Relaxed structures: I4/mmm Ba2ZrS4(001) on P63/mmc YCuO2(10-10)

5 cells of Ba2ZrS4(001) on 3 of YCuO2(10-10), with [120] along [1-210]; the film is strained by +2.3% and −4.8% in the plane and +0.9% along its normal. The learned potential PET-MAD placed the film on the substrate, for up to three pairs of terminations. DFT then relaxed up to 6 Å on each side of the interface, with the rest of the substrate held and the rest of the film rigid, and the same atoms of each slab alone.

The strained slab of I4/mmm Ba2ZrS4(001) alone (30 Ba, 60 S and 15 Zr atoms), relaxed in r2SCAN+rVV10:
105
Lattice="10.5565 0 0 0 11.3472 0 0 0 34.56" pbc="T T F"
S 1.365 1.68 6.725
S 5.583 3.943 6.726
S 9.807 6.226 6.726
S 3.471 8.482 6.726
S 7.693 10.747 6.726
Ba 4.531 0.555 7.134
Ba 8.752 2.825 7.134
Ba 2.424 5.095 7.134
Ba 6.645 7.369 7.134
Ba 0.307 9.623 7.134
S 9.809 0.546 9.339
Zr 1.362 1.684 9.279
S 6.643 1.682 9.316
S 3.476 2.813 9.347
S 0.31 3.953 9.314
Zr 5.584 3.954 9.283
S 7.7 5.08 9.341
S 4.535 6.223 9.316
Zr 9.807 6.223 9.283
S 1.367 7.349 9.347
Zr 3.473 8.492 9.283
S 8.755 8.491 9.321
S 5.586 9.623 9.345
S 2.418 10.759 9.315
Zr 7.696 10.761 9.284
Ba 4.531 0.547 11.598
Ba 8.753 2.816 11.598
Ba 2.419 5.086 11.598
Ba 6.642 7.355 11.598
Ba 0.308 9.625 11.598
S 1.362 1.682 11.924
S 5.585 3.951 11.924
S 9.807 6.221 11.924
S 3.473 8.49 11.924
S 7.696 10.76 11.924
S 4.53 0.544 14.684
S 8.752 2.814 14.684
S 2.419 5.083 14.684
S 6.641 7.353 14.684
S 0.307 9.622 14.684
Ba 1.364 1.681 15.008
Ba 5.587 3.95 15.008
Ba 9.809 6.22 15.008
Ba 3.475 8.489 15.008
Ba 7.698 10.759 15.008
Zr 4.53 0.548 17.282
S 9.806 0.547 17.281
S 6.643 1.68 17.279
S 3.473 2.816 17.281
Zr 8.753 2.818 17.282
S 0.309 3.949 17.279
Zr 2.419 5.087 17.282
S 7.695 5.086 17.281
S 4.532 6.219 17.279
S 1.361 7.355 17.281
Zr 6.641 7.357 17.282
S 8.754 8.488 17.279
Zr 0.308 9.626 17.282
S 5.584 9.625 17.281
S 2.42 10.758 17.279
Ba 1.364 1.682 19.554
Ba 5.586 3.951 19.554
Ba 9.809 6.221 19.554
Ba 3.475 8.49 19.554
Ba 7.698 10.759 19.554
S 4.529 0.547 19.879
S 8.752 2.817 19.879
S 2.418 5.086 19.879
S 6.64 7.356 19.879
S 0.306 9.625 19.879
S 1.363 1.679 22.64
S 5.586 3.949 22.64
S 9.808 6.218 22.64
S 3.474 8.487 22.64
S 7.697 10.757 22.64
Ba 4.531 0.546 22.963
Ba 8.754 2.816 22.963
Ba 2.42 5.085 22.963
Ba 6.642 7.355 22.963
Ba 0.308 9.624 22.963
S 9.81 0.542 25.215
S 6.642 1.679 25.241
S 3.476 2.811 25.215
S 0.308 3.949 25.241
S 7.698 5.08 25.215
S 4.531 6.218 25.241
S 1.364 7.35 25.215
S 8.754 8.488 25.241
S 5.587 9.619 25.215
S 2.42 10.757 25.241
Zr 1.363 1.68 25.267
Zr 5.585 3.95 25.267
Zr 9.808 6.219 25.267
Zr 3.474 8.489 25.267
Zr 7.697 10.758 25.267
Ba 4.533 0.542 27.405
Ba 8.755 2.811 27.405
Ba 2.421 5.081 27.405
Ba 6.644 7.35 27.405
Ba 0.31 9.619 27.405
S 1.362 1.677 27.823
S 5.585 3.947 27.823
S 9.807 6.216 27.823
S 3.474 8.486 27.823
S 7.696 10.755 27.823
